Relaxed structures from a DFT study of gaseous SnCl3; name: tin trichloride

They can include metastable forms and fragments. An ion may have rearranged or come apart. Learned potentials proposed many of the starting structures.

The cation of SnCl3 (3 Cl and 1 Sn atoms, charge +1, singlet), relaxed in ωB97X-D3(BJ):
4
pbc="F F F"
Sn 0.001 0.002 -0.001
Cl -1.337 1.261 1.236
Cl -0.371 -0.209 -2.175
Cl 1.707 -1.053 0.94

The anion of SnCl3 (3 Cl and 1 Sn atoms, charge -1, singlet), relaxed in ωB97X-D3(BJ):
4
pbc="F F F"
Sn -0.42 -0.477 -0.689
Cl -1.113 1.815 -0.161
Cl 1.988 -0.023 -0.766
Cl -0.454 -1.315 1.616
